Relaxed structures from a DFT study of the reaction HfCl3* → HfCl2* + Cl* (further dissociation; following HfCl4 → HfCl3* + Cl*; the grafted Hf is bonded to three O of the surface) on bare amorphous InGaZnO4

They can include metastable forms, forms that only their symmetry keeps from distorting, and reference structures, such as a clean host or a free molecule. Many lattices were held, and may come from another functional. Learned potentials proposed many of the starting structures, and made any amorphous part.

A slab (4 Cl, 12 Ga, 6 H, 1 Hf, 12 In, 51 O and 12 Zn atoms), relaxed in r2SCAN+rVV10 with the first 49 atoms held:
98
Lattice="10.829 0 0 0.3179 10.7511 0 0 0 27.5" pbc="T T F"
H 6.159 1.301 6.038
H 9.985 6.903 6
O 6.706 1.677 6.732
H 1.831 8.44 6.737
O 10.09 6.826 6.95
O 8.868 9.608 7.05
H 6.772 5.285 7.134
O 2.513 8.651 7.381
H 3.297 10.146 7.561
Zn 3.717 7.121 7.902
Zn 6.086 3.032 8.03
O 6.423 4.947 7.963
O 2.601 5.678 8.016
In 7.698 0.346 8.124
Zn 0.766 6.134 8.088
Ga 9.493 8.29 8.071
O 3.888 10.652 8.162
O 5.386 7.717 8.442
O 4.489 2.702 9.114
O 0.259 7.92 9.051
O 1.716 3.176 9.243
Zn 1.709 9.127 9.236
Ga 4.83 9.322 9.173
O 7.258 2.042 9.269
In 2.622 1.39 9.402
H 9.552 5.044 9.396
O 10.501 5.272 9.447
O 6.345 10.305 9.376
O 8.415 7.617 9.45
In 3.377 4.463 9.578
In 6.727 6.307 9.645
O 9.246 10.389 9.787
O 0.994 0.127 9.881
O 3.435 8.629 10.243
In 5.629 1.426 10.6
O 8.09 4.944 10.619
O 4.987 5.459 10.582
Ga 10.218 0.599 10.681
O 9.913 2.411 10.734
Zn 8.079 2.971 10.749
In 10.23 7.105 10.838
In 7.68 9.351 10.783
In 0.573 3.853 10.89
O 3.678 0.929 11.12
O 2.184 5.177 11.183
Zn 4.381 7.154 11.381
O 6.287 7.765 11.385
O 6.467 2.804 11.964
Zn 2.419 8.977 11.968
O 0.577 8.469 11.893
O 6.559 0.082 11.986
O 10.435 5.544 12.203
Zn 5.715 4.576 12.309
O 1.554 2.626 12.434
Ga 8.705 4.979 12.435
O 8.785 8.317 12.374
O 10.02 0.389 12.564
Ga 2.869 1.315 12.773
O 3.121 7.222 12.912
Ga 10.267 9.354 13.022
In 2.192 5.276 13.217
O 7.191 5.69 13.203
Ga 7.178 7.545 13.176
O 2.595 10.382 13.194
O 8.979 3.379 13.294
In 6.328 1.269 13.614
O 4.295 1.868 13.819
In 10.794 2.305 13.795
O 4.325 4.87 13.751
O 5.677 8.271 14.029
Zn 4.367 6.929 14.395
O 0.943 4.435 14.611
O 6.48 2.954 14.92
Ga 4.636 3.386 14.909
O 10.625 9.542 14.85
Zn 1.811 10.413 14.917
Ga 8.243 3.333 15.046
O 7.43 10.641 15.004
O 1.443 1.527 15.077
O 7.985 7.833 15.073
Zn 8.959 0.124 15.28
O 9.394 1.93 15.423
Ga 6.588 9.067 15.454
O 8.919 4.821 15.85
Zn 0.575 8.185 16.084
Ga 10.837 4.88 16.166
Ga 8.572 6.6 16.292
O 2.125 9.16 16.319
O 3.875 3.442 16.49
Cl 3.711 6.644 16.537
O 10.458 6.704 16.47
In 2.052 2.661 16.698
O 5.388 9.37 16.758
O 0.6 3.815 17.458
Hf 3.689 9.085 17.522
Cl 7.455 6.936 18.085
Cl 2.778 0.672 18.248
Cl 3.592 8.159 19.66

A slab (4 Cl, 12 Ga, 6 H, 1 Hf, 12 In, 51 O and 12 Zn atoms), relaxed in r2SCAN+rVV10 with the first 49 atoms held:
98
Lattice="10.829 0 0 0.3179 10.7511 0 0 0 27.5" pbc="T T F"
H 6.159 1.301 6.038
H 9.985 6.903 6
O 6.706 1.677 6.732
H 1.831 8.44 6.737
O 10.09 6.826 6.95
O 8.868 9.608 7.05
H 6.772 5.285 7.134
O 2.513 8.651 7.381
H 3.297 10.146 7.561
Zn 3.717 7.121 7.902
Zn 6.086 3.032 8.03
O 6.423 4.947 7.963
O 2.601 5.678 8.016
In 7.698 0.346 8.124
Zn 0.766 6.134 8.088
Ga 9.493 8.29 8.071
O 3.888 10.652 8.162
O 5.386 7.717 8.442
O 4.489 2.702 9.114
O 0.259 7.92 9.051
O 1.716 3.176 9.243
Zn 1.709 9.127 9.236
Ga 4.83 9.322 9.173
O 7.258 2.042 9.269
In 2.622 1.39 9.402
H 9.552 5.044 9.396
O 10.501 5.272 9.447
O 6.345 10.305 9.376
O 8.415 7.617 9.45
In 3.377 4.463 9.578
In 6.727 6.307 9.645
O 9.246 10.389 9.787
O 0.994 0.127 9.881
O 3.435 8.629 10.243
In 5.629 1.426 10.6
O 8.09 4.944 10.619
O 4.987 5.459 10.582
Ga 10.218 0.599 10.681
O 9.913 2.411 10.734
Zn 8.079 2.971 10.749
In 10.23 7.105 10.838
In 7.68 9.351 10.783
In 0.573 3.853 10.89
O 3.678 0.929 11.12
O 2.184 5.177 11.183
Zn 4.381 7.154 11.381
O 6.287 7.765 11.385
O 6.467 2.804 11.964
Zn 2.419 8.977 11.968
O 0.576 8.494 11.903
O 6.615 0.104 11.98
O 10.42 5.551 12.195
Zn 5.732 4.582 12.275
O 1.569 2.453 12.359
Ga 8.686 5.012 12.436
O 8.767 8.325 12.388
O 10.069 0.376 12.574
Ga 2.957 1.271 12.823
O 3.178 7.294 12.924
Ga 10.234 9.343 13.042
In 2.362 5.314 13.235
O 7.167 5.722 13.194
Ga 7.096 7.579 13.193
O 8.991 3.408 13.295
O 2.871 10.233 13.315
O 4.286 4.585 13.546
In 6.44 1.246 13.635
In 10.831 2.329 13.747
O 4.376 1.686 13.94
O 5.745 8.648 13.978
Zn 3.885 8.578 14.217
O 1.025 4.364 14.526
Ga 4.697 3.339 14.848
O 6.544 2.928 14.946
O 10.69 9.561 14.864
Zn 1.7 10.405 14.879
O 1.52 1.496 15.03
O 7.908 7.811 15.029
Ga 8.292 3.376 15.057
O 7.565 10.714 15.146
Zn 9.099 0.192 15.426
O 9.504 2.012 15.433
Ga 6.678 9.152 15.515
O 2.658 8.834 15.78
O 8.953 4.879 15.862
Ga 10.893 4.915 16.039
O 10.623 6.757 16.121
Ga 8.738 6.7 16.213
Zn 0.687 8.344 16.312
O 3.871 3.674 16.371
In 2.094 2.791 16.55
O 5.348 9.283 16.746
O 0.649 3.898 17.378
Hf 3.607 9.393 17.456
Cl 0.866 9.868 17.935
Cl 3.329 0.986 18.126
Cl 7.995 7.388 18.109
Cl 3.539 7.686 19.021

A slab (4 Cl, 12 Ga, 6 H, 1 Hf, 12 In, 51 O and 12 Zn atoms), relaxed in r2SCAN+rVV10 with the first 49 atoms held:
98
Lattice="10.829 0 0 0.3179 10.7511 0 0 0 27.5" pbc="T T F"
H 6.159 1.301 6.038
H 9.985 6.903 6
O 6.706 1.677 6.732
H 1.831 8.44 6.737
O 10.09 6.826 6.95
O 8.868 9.608 7.05
H 6.772 5.285 7.134
O 2.513 8.651 7.381
H 3.297 10.146 7.561
Zn 3.717 7.121 7.902
Zn 6.086 3.032 8.03
O 6.423 4.947 7.963
O 2.601 5.678 8.016
In 7.698 0.346 8.124
Zn 0.766 6.134 8.088
Ga 9.493 8.29 8.071
O 3.888 10.652 8.162
O 5.386 7.717 8.442
O 4.489 2.702 9.114
O 0.259 7.92 9.051
O 1.716 3.176 9.243
Zn 1.709 9.127 9.236
Ga 4.83 9.322 9.173
O 7.258 2.042 9.269
In 2.622 1.39 9.402
H 9.552 5.044 9.396
O 10.501 5.272 9.447
O 6.345 10.305 9.376
O 8.415 7.617 9.45
In 3.377 4.463 9.578
In 6.727 6.307 9.645
O 9.246 10.389 9.787
O 0.994 0.127 9.881
O 3.435 8.629 10.243
In 5.629 1.426 10.6
O 8.09 4.944 10.619
O 4.987 5.459 10.582
Ga 10.218 0.599 10.681
O 9.913 2.411 10.734
Zn 8.079 2.971 10.749
In 10.23 7.105 10.838
In 7.68 9.351 10.783
In 0.573 3.853 10.89
O 3.678 0.929 11.12
O 2.184 5.177 11.183
Zn 4.381 7.154 11.381
O 6.287 7.765 11.385
O 6.467 2.804 11.964
Zn 2.419 8.977 11.968
O 0.568 8.485 11.898
O 6.598 0.096 11.97
O 10.412 5.543 12.199
Zn 5.699 4.567 12.327
O 1.599 2.608 12.43
Ga 8.678 4.997 12.439
O 8.767 8.334 12.399
O 10.032 0.405 12.575
Ga 2.921 1.293 12.791
O 3.121 7.215 12.913
Ga 10.249 9.371 13.022
In 2.32 5.174 13.228
O 7.161 5.712 13.202
Ga 7.117 7.567 13.192
O 2.684 10.34 13.2
O 8.972 3.4 13.315
In 6.411 1.257 13.61
O 4.276 4.575 13.659
In 10.816 2.349 13.772
O 4.349 1.68 13.904
O 5.715 8.542 14.012
Zn 4.021 7.788 14.473
O 0.973 4.395 14.606
Ga 4.648 3.26 14.923
O 10.719 9.549 14.852
Zn 1.871 10.42 14.913
O 6.514 2.917 14.95
O 7.594 10.69 15.03
O 1.444 1.508 15.053
Ga 8.26 3.352 15.078
O 7.959 7.805 15.065
Zn 9.114 0.189 15.336
O 9.481 2.006 15.466
Ga 6.706 9.155 15.472
Zn 0.767 8.072 15.815
O 2.515 8.807 15.811
O 8.932 4.843 15.897
Ga 10.855 4.855 16.15
Ga 8.657 6.646 16.293
Cl 4.18 6.552 16.429
O 10.562 6.706 16.363
O 3.919 3.272 16.533
In 2.038 2.651 16.669
O 5.515 9.421 16.816
Hf 3.814 8.901 17.402
O 0.637 3.832 17.471
Cl 2.376 0.315 18.007
Cl 7.769 7.138 18.175
Cl 3.656 8.027 19.555

A slab (4 Cl, 12 Ga, 6 H, 1 Hf, 12 In, 51 O and 12 Zn atoms), relaxed in r2SCAN+rVV10 with the first 49 atoms held:
98
Lattice="10.829 0 0 0.3179 10.7511 0 0 0 27.5" pbc="T T F"
H 6.159 1.301 6.038
H 9.985 6.903 6
O 6.706 1.677 6.732
H 1.832 8.44 6.737
O 10.09 6.826 6.95
O 8.868 9.608 7.05
H 6.772 5.285 7.134
O 2.513 8.651 7.381
H 3.297 10.146 7.561
Zn 3.717 7.121 7.902
Zn 6.086 3.032 8.03
O 6.423 4.947 7.963
O 2.601 5.678 8.016
In 7.698 0.346 8.124
Zn 0.766 6.134 8.088
Ga 9.493 8.29 8.071
O 3.888 10.652 8.162
O 5.386 7.717 8.442
O 4.489 2.702 9.114
O 0.259 7.92 9.051
O 1.716 3.176 9.243
Zn 1.709 9.127 9.236
Ga 4.83 9.322 9.173
O 7.258 2.042 9.269
In 2.622 1.39 9.402
H 9.552 5.044 9.396
O 10.501 5.272 9.447
O 8.415 7.617 9.45
O 6.345 10.305 9.376
In 3.377 4.463 9.578
In 6.727 6.307 9.645
O 9.246 10.39 9.787
O 0.994 0.127 9.881
O 3.435 8.628 10.243
In 5.629 1.426 10.6
O 8.09 4.944 10.619
O 4.987 5.459 10.582
Ga 10.218 0.599 10.681
O 9.913 2.411 10.734
Zn 8.079 2.971 10.749
In 10.23 7.105 10.838
In 7.68 9.351 10.783
In 0.573 3.853 10.89
O 3.678 0.929 11.12
O 2.184 5.177 11.183
Zn 4.381 7.154 11.381
O 6.286 7.765 11.385
O 6.467 2.804 11.964
Zn 2.419 8.978 11.968
O 0.608 8.418 11.919
O 6.528 0.059 12.018
O 10.424 5.48 12.186
O 8.817 8.252 12.191
Zn 5.658 4.544 12.306
Ga 8.687 4.955 12.445
O 9.895 0.263 12.513
O 1.47 2.58 12.598
Ga 2.893 1.317 12.771
O 3.27 7.399 12.898
Ga 7.123 7.495 13.136
Ga 10.217 9.202 13.061
In 2.324 5.527 13.199
O 7.132 5.629 13.167
O 2.542 10.425 13.217
O 9.029 3.369 13.384
In 10.592 1.91 13.635
O 4.167 4.571 13.577
In 6.356 1.167 13.698
O 4.276 1.686 13.959
O 5.747 8.38 14.214
Zn 3.899 8.303 14.513
O 8.299 7.83 14.613
O 1.184 6.008 14.81
O 10.677 9.457 14.811
O 6.474 2.916 14.897
Ga 4.602 3.32 14.864
Zn 1.818 10.334 15.029
Ga 8.189 3.439 15.09
O 7.455 10.625 15.227
O 0.9 1.331 15.387
O 9.268 1.924 15.513
Ga 6.945 8.882 15.541
O 8.866 5.038 15.713
Zn 0.887 7.866 15.748
O 2.562 8.741 15.721
Zn 9.308 10.595 15.684
Ga 10.738 5.302 15.928
Ga 8.535 6.89 16.233
O 4.163 3.599 16.55
O 0.676 3.815 16.627
O 10.332 6.933 16.719
Hf 10.725 2.002 17.011
O 7.234 7.874 17.034
In 2.579 4.065 17.584
Cl 10.369 10.417 17.749
Cl 8.959 2.986 18.324
Cl 1.853 1.914 18.679
Cl 2.236 6.068 18.682

A slab (4 Cl, 12 Ga, 6 H, 1 Hf, 12 In, 51 O and 12 Zn atoms), relaxed in r2SCAN+rVV10 with the first 49 atoms held:
98
Lattice="10.829 0 0 0.3179 10.7511 0 0 0 27.5" pbc="T T F"
H 6.159 1.301 6.038
H 9.985 6.903 6
O 6.706 1.677 6.732
H 1.832 8.44 6.737
O 10.09 6.826 6.95
O 8.868 9.608 7.05
H 6.772 5.285 7.134
O 2.513 8.651 7.381
H 3.297 10.146 7.561
Zn 3.717 7.121 7.902
Zn 6.086 3.032 8.03
O 6.423 4.947 7.963
O 2.601 5.678 8.016
In 7.698 0.346 8.124
Zn 0.766 6.134 8.088
Ga 9.493 8.29 8.071
O 3.888 10.652 8.162
O 5.386 7.717 8.442
O 4.489 2.702 9.114
O 0.259 7.92 9.051
O 1.716 3.176 9.243
Zn 1.709 9.127 9.236
Ga 4.83 9.322 9.173
O 7.258 2.042 9.269
In 2.622 1.39 9.402
H 9.552 5.044 9.396
O 10.501 5.272 9.447
O 8.415 7.617 9.45
O 6.345 10.305 9.376
In 3.377 4.463 9.578
In 6.727 6.307 9.645
O 9.246 10.39 9.787
O 0.994 0.127 9.881
O 3.435 8.628 10.243
In 5.629 1.426 10.6
O 8.09 4.944 10.619
O 4.987 5.459 10.582
Ga 10.218 0.599 10.681
O 9.913 2.411 10.734
Zn 8.079 2.971 10.749
In 10.23 7.105 10.838
In 7.68 9.351 10.783
In 0.573 3.853 10.89
O 3.678 0.929 11.12
O 2.184 5.177 11.183
Zn 4.381 7.154 11.381
O 6.286 7.765 11.385
O 6.467 2.804 11.964
Zn 2.419 8.978 11.968
O 0.624 8.427 11.859
O 6.544 0.072 12.017
O 10.435 5.495 12.191
O 8.817 8.243 12.232
Zn 5.695 4.565 12.357
Ga 8.697 4.98 12.427
O 9.94 0.204 12.504
O 1.414 2.475 12.498
Ga 2.863 1.29 12.783
O 3.314 7.463 12.925
Ga 10.265 9.172 13.054
In 2.409 5.563 13.184
O 7.181 5.672 13.197
Ga 7.148 7.529 13.178
O 8.998 3.362 13.311
O 2.655 10.352 13.351
In 6.276 1.294 13.633
In 10.522 1.888 13.585
O 4.219 4.644 13.63
O 4.222 1.806 13.921
O 5.821 8.458 14.233
Zn 3.95 8.782 14.303
O 8.267 7.884 14.744
O 6.467 3.089 14.832
O 1.298 5.932 14.834
O 10.817 9.144 14.791
Ga 4.575 3.378 14.933
Ga 8.229 3.31 15.032
O 6.657 0.213 15.335
O 0.948 1.619 15.304
Zn 1.685 10.455 15.272
O 9.162 1.674 15.391
Ga 7.035 9.149 15.447
Zn 1.482 7.686 15.691
O 2.794 8.972 15.782
O 9.518 4.114 16.049
Ga 9.57 8.382 16.03
Ga 10.869 5.366 16.086
O 4.203 3.471 16.644
Zn 8.105 0.496 16.678
O 10.666 7.082 16.712
Hf 10.681 2.329 16.815
O 8.228 9.295 16.925
O 0.922 4.048 17.028
Cl 11.029 10.498 17.451
In 2.802 3.956 17.934
Cl 8.535 2.095 18.28
Cl 1.646 1.953 18.802
Cl 3.067 5.838 19.255

A slab (4 Cl, 12 Ga, 6 H, 1 Hf, 12 In, 51 O and 12 Zn atoms), relaxed in r2SCAN+rVV10 with the first 49 atoms held:
98
Lattice="10.829 0 0 0.3179 10.7511 0 0 0 27.5" pbc="T T F"
H 6.159 1.301 6.038
H 9.985 6.903 6
O 6.706 1.677 6.732
H 1.832 8.44 6.737
O 10.09 6.826 6.95
O 8.868 9.608 7.05
H 6.772 5.285 7.134
O 2.513 8.651 7.381
H 3.297 10.146 7.561
Zn 3.717 7.121 7.902
Zn 6.086 3.032 8.03
O 6.423 4.947 7.963
O 2.601 5.678 8.016
In 7.698 0.346 8.124
Zn 0.766 6.134 8.088
Ga 9.493 8.29 8.071
O 3.888 10.652 8.162
O 5.386 7.717 8.442
O 4.489 2.702 9.114
O 0.259 7.92 9.051
O 1.716 3.176 9.243
Zn 1.709 9.127 9.236
Ga 4.83 9.322 9.173
O 7.258 2.042 9.269
In 2.622 1.39 9.402
H 9.552 5.044 9.396
O 10.501 5.272 9.447
O 8.415 7.617 9.45
O 6.345 10.305 9.376
In 3.377 4.463 9.578
In 6.727 6.307 9.645
O 9.246 10.39 9.787
O 0.994 0.127 9.881
O 3.435 8.628 10.243
In 5.629 1.426 10.6
O 8.09 4.944 10.619
O 4.987 5.459 10.582
Ga 10.218 0.599 10.681
O 9.913 2.411 10.734
Zn 8.079 2.971 10.749
In 10.23 7.105 10.838
In 7.68 9.351 10.783
In 0.573 3.853 10.89
O 3.678 0.929 11.12
O 2.184 5.177 11.183
Zn 4.381 7.154 11.381
O 6.286 7.765 11.385
O 6.467 2.804 11.964
Zn 2.419 8.978 11.968
O 0.631 8.377 11.935
O 6.545 0.076 12.022
O 10.421 5.47 12.188
O 8.825 8.261 12.24
Zn 5.738 4.582 12.3
O 9.963 0.186 12.511
O 1.392 2.478 12.499
Ga 8.694 4.93 12.471
Ga 2.871 1.333 12.777
O 3.316 7.462 12.935
Ga 10.27 9.167 13.105
In 2.401 5.555 13.187
O 7.185 5.683 13.185
Ga 7.174 7.521 13.162
O 2.715 10.361 13.306
O 8.936 3.354 13.435
O 4.208 4.617 13.455
In 6.269 1.331 13.624
In 10.46 1.918 13.563
O 4.198 1.825 13.972
O 5.881 8.441 14.246
Zn 4.017 8.706 14.318
O 6.458 3.159 14.733
O 8.324 7.872 14.734
Ga 4.598 3.476 14.854
O 1.321 5.894 14.875
O 10.851 9.173 14.867
Zn 1.848 10.457 15.125
O 0.975 1.532 15.215
O 6.662 0.225 15.307
Ga 8.195 3.251 15.27
Ga 7.115 9.178 15.415
O 9.22 1.63 15.454
Zn 1.494 7.682 15.611
O 2.819 8.959 15.767
O 9.728 4.035 16.029
Ga 9.591 8.307 16.04
Ga 0.204 5.316 16.249
O 4.007 4.197 16.346
Hf 10.81 2.292 16.732
Zn 8.008 0.589 16.765
O 10.73 7.07 16.766
O 8.314 9.336 16.896
O 1.01 3.987 17.288
Cl 7.392 2.664 17.608
Cl 2.288 1.309 17.921
In 3.009 3.658 17.952
Cl 10.011 0.6 18.297
Cl 3.424 4.491 20.059

A slab (4 Cl, 12 Ga, 6 H, 1 Hf, 12 In, 51 O and 12 Zn atoms), relaxed in r2SCAN+rVV10 with the first 49 atoms held:
98
Lattice="10.829 0 0 0.3179 10.7511 0 0 0 27.5" pbc="T T F"
H 6.159 1.301 6.038
H 9.985 6.903 6
O 6.706 1.677 6.732
H 1.832 8.44 6.737
O 10.09 6.826 6.95
O 8.868 9.608 7.05
H 6.772 5.285 7.134
O 2.513 8.651 7.381
H 3.297 10.146 7.561
Zn 3.717 7.121 7.902
Zn 6.086 3.032 8.03
O 6.423 4.947 7.963
O 2.601 5.678 8.016
In 7.698 0.346 8.124
Zn 0.766 6.134 8.088
Ga 9.493 8.29 8.071
O 3.888 10.652 8.162
O 5.386 7.717 8.442
O 4.489 2.702 9.114
O 0.259 7.92 9.051
O 1.716 3.176 9.243
Zn 1.709 9.127 9.236
Ga 4.83 9.322 9.173
O 7.258 2.042 9.269
In 2.622 1.39 9.402
H 9.552 5.044 9.396
O 10.501 5.272 9.447
O 8.415 7.617 9.45
O 6.345 10.305 9.376
In 3.377 4.463 9.578
In 6.727 6.307 9.645
O 9.246 10.39 9.787
O 0.994 0.127 9.881
O 3.435 8.628 10.243
In 5.629 1.426 10.6
O 8.09 4.944 10.619
O 4.987 5.459 10.582
Ga 10.218 0.599 10.681
O 9.913 2.411 10.734
Zn 8.079 2.971 10.749
In 10.23 7.105 10.838
In 7.68 9.351 10.783
In 0.573 3.853 10.89
O 3.678 0.929 11.12
O 2.184 5.177 11.183
Zn 4.381 7.154 11.381
O 6.286 7.765 11.385
O 6.467 2.804 11.964
Zn 2.419 8.978 11.968
O 6.607 0.112 12.003
O 0.647 8.279 12.047
O 10.411 5.352 12.203
O 8.832 8.222 12.186
Zn 5.628 4.532 12.284
O 9.997 0.148 12.486
O 1.489 2.498 12.566
Ga 8.693 4.879 12.689
Ga 2.97 1.292 12.796
O 3.377 7.494 12.939
O 7.038 5.616 13.12
Ga 7.061 7.467 13.122
Ga 10.205 9.123 13.132
In 2.414 5.635 13.158
O 2.646 10.382 13.297
In 10.493 1.947 13.405
O 8.732 3.012 13.454
In 6.662 1.43 13.604
O 4.145 4.553 13.558
O 4.402 1.668 13.894
O 5.768 8.602 14.196
Zn 3.887 8.677 14.451
O 8.199 7.833 14.578
O 9.115 5.169 14.724
Ga 4.549 3.285 14.841
O 1.476 6.11 14.883
O 10.692 9.324 14.897
O 7.607 0.131 14.958
O 6.408 3.087 14.951
Zn 1.617 10.382 14.971
O 0.424 1.343 15.277
Ga 8.041 3.765 15.314
Ga 7.099 9.268 15.251
Ga 10.722 5.443 15.497
O 2.618 8.99 15.803
Zn 1.132 7.847 15.953
Zn 9.38 10.161 16.139
Ga 8.566 7.224 16.308
O 3.778 3.311 16.445
O 0.596 4.015 16.418
O 8.935 2.716 16.524
O 10.351 6.9 16.605
Hf 10.702 2.231 16.933
O 7.97 8.909 16.887
Cl 7.236 5.578 17.028
In 2.462 4.476 17.288
Cl 10.566 10.745 18.013
Cl 2.472 6.624 18.179
Cl 1.444 2.73 18.915

A slab (4 Cl, 12 Ga, 6 H, 1 Hf, 12 In, 51 O and 12 Zn atoms), relaxed in r2SCAN+rVV10 with the first 49 atoms held:
98
Lattice="10.829 0 0 0.3179 10.7511 0 0 0 27.5" pbc="T T F"
H 6.159 1.301 6.038
H 9.985 6.903 6
O 6.706 1.677 6.732
H 1.832 8.44 6.737
O 10.09 6.826 6.95
O 8.868 9.608 7.05
H 6.772 5.285 7.134
O 2.513 8.651 7.381
H 3.297 10.146 7.561
Zn 3.717 7.121 7.902
Zn 6.086 3.032 8.03
O 6.423 4.947 7.963
O 2.601 5.678 8.016
In 7.698 0.346 8.124
Zn 0.766 6.134 8.088
Ga 9.493 8.29 8.071
O 3.888 10.652 8.162
O 5.386 7.717 8.442
O 4.489 2.702 9.114
O 0.259 7.92 9.051
O 1.716 3.176 9.243
Zn 1.709 9.127 9.236
Ga 4.83 9.322 9.173
O 7.258 2.042 9.269
In 2.622 1.39 9.402
H 9.552 5.044 9.396
O 10.501 5.272 9.447
O 8.415 7.617 9.45
O 6.345 10.305 9.376
In 3.377 4.463 9.578
In 6.727 6.307 9.645
O 9.246 10.39 9.787
O 0.994 0.127 9.881
O 3.435 8.628 10.243
In 5.629 1.426 10.6
O 8.09 4.944 10.619
O 4.987 5.459 10.582
Ga 10.218 0.599 10.681
O 9.913 2.411 10.734
Zn 8.079 2.971 10.749
In 10.23 7.105 10.838
In 7.68 9.351 10.783
In 0.573 3.853 10.89
O 3.678 0.929 11.12
O 2.184 5.177 11.183
Zn 4.381 7.154 11.381
O 6.286 7.765 11.385
O 6.467 2.804 11.964
Zn 2.419 8.978 11.968
O 6.51 0.062 11.983
O 0.602 8.378 12.005
O 10.421 5.472 12.182
O 8.798 8.256 12.227
Zn 5.673 4.555 12.283
Ga 8.694 4.938 12.447
O 9.908 0.215 12.491
O 1.463 2.563 12.536
Ga 2.916 1.345 12.785
O 3.285 7.403 12.91
Ga 7.136 7.444 13.142
Ga 10.193 9.193 13.132
In 2.376 5.501 13.208
O 7.141 5.598 13.158
O 2.575 10.436 13.219
O 9.016 3.359 13.395
In 10.562 1.883 13.547
In 6.383 1.263 13.622
O 4.215 4.573 13.551
O 4.3 1.754 13.972
O 5.786 8.316 14.28
Zn 3.921 8.328 14.511
O 8.311 7.708 14.647
O 6.558 2.945 14.939
Ga 4.684 3.384 14.892
O 1.283 5.925 14.873
O 10.687 9.454 14.901
Zn 1.82 10.39 15.02
O 7.52 10.724 14.991
O 1.096 1.518 15.225
Ga 8.327 3.255 15.155
O 9.333 1.614 15.407
Ga 7.076 9.026 15.375
Zn 0.93 7.821 15.57
O 2.568 8.781 15.7
Zn 9.227 10.462 16.021
O 9.804 3.904 16.101
Ga 0.3 5.204 16.25
Ga 8.706 7.221 16.438
O 4.192 3.942 16.485
Hf 0.075 2.208 16.736
O 10.479 6.859 16.745
Cl 7.35 5.564 16.901
O 8.099 8.907 16.938
O 1.118 3.906 17.288
In 3.062 3.522 18.027
Cl 2.141 1.207 18.108
Cl 9.713 0.575 18.152
Cl 3.452 4.315 20.153

A slab (4 Cl, 12 Ga, 6 H, 1 Hf, 12 In, 51 O and 12 Zn atoms), relaxed in r2SCAN+rVV10 with the first 49 atoms held:
98
Lattice="10.829 0 0 0.3179 10.7511 0 0 0 27.5" pbc="T T F"
H 6.159 1.301 6.038
H 9.985 6.903 6
O 6.706 1.677 6.732
H 1.832 8.44 6.737
O 10.09 6.826 6.95
O 8.868 9.608 7.05
H 6.772 5.285 7.134
O 2.513 8.651 7.381
H 3.297 10.146 7.561
Zn 3.717 7.121 7.902
Zn 6.086 3.032 8.03
O 6.423 4.947 7.963
O 2.601 5.678 8.016
In 7.698 0.346 8.124
Zn 0.766 6.134 8.088
Ga 9.493 8.29 8.071
O 3.888 10.652 8.162
O 5.386 7.717 8.442
O 4.489 2.702 9.114
O 0.259 7.92 9.051
O 1.716 3.176 9.243
Zn 1.709 9.127 9.236
Ga 4.83 9.322 9.173
O 7.258 2.042 9.269
In 2.622 1.39 9.402
H 9.552 5.044 9.396
O 10.501 5.272 9.447
O 8.415 7.617 9.45
O 6.345 10.305 9.376
In 3.377 4.463 9.578
In 6.727 6.307 9.645
O 9.246 10.39 9.787
O 0.994 0.127 9.881
O 3.435 8.628 10.243
In 5.629 1.426 10.6
O 8.09 4.944 10.619
O 4.987 5.459 10.582
Ga 10.218 0.599 10.681
O 9.913 2.411 10.734
Zn 8.079 2.971 10.749
In 10.23 7.105 10.838
In 7.68 9.351 10.783
In 0.573 3.853 10.89
O 3.678 0.929 11.12
O 2.184 5.177 11.183
Zn 4.381 7.154 11.381
O 6.286 7.765 11.385
O 6.467 2.804 11.964
Zn 2.419 8.978 11.968
O 6.558 0.068 12.012
O 0.604 8.364 12.011
O 10.427 5.493 12.185
O 8.799 8.278 12.216
Zn 5.659 4.535 12.32
Ga 8.667 5.017 12.432
O 9.934 0.258 12.524
O 1.45 2.573 12.55
Ga 2.851 1.278 12.762
O 3.335 7.416 12.925
In 2.35 5.566 13.145
Ga 7.112 7.506 13.15
Ga 10.195 9.214 13.115
O 7.096 5.646 13.169
O 2.523 10.39 13.184
O 8.939 3.458 13.365
In 10.536 1.997 13.606
O 4.183 4.564 13.644
In 6.44 1.104 13.736
O 4.319 1.565 13.88
O 5.83 8.423 14.286
O 8.377 7.669 14.607
Zn 3.985 8.159 14.649
Ga 4.549 3.164 14.782
O 1.367 5.828 14.891
O 10.647 9.411 14.906
Zn 1.773 10.145 14.945
O 6.408 2.85 15.006
O 1.223 1.329 15.094
Ga 8.183 3.393 15.102
O 7.671 10.598 15.228
O 9.348 1.973 15.367
O 2.438 8.525 15.648
Ga 7.133 8.877 15.562
Zn 0.725 7.628 15.65
Zn 9.21 0.105 15.851
O 3.237 3.207 16.096
O 8.652 4.818 16.186
Ga 8.555 6.747 16.219
In 2.522 5.145 16.423
Hf 1.649 2.049 16.801
O 10.338 6.688 16.853
Cl 4.434 6.332 17.02
O 7.398 7.885 17.056
O 0.916 3.935 17.178
Ga 10.156 4.891 17.387
Cl 10.575 0.549 17.758
Cl 3.19 0.659 17.908
Cl 9.449 4.539 19.362
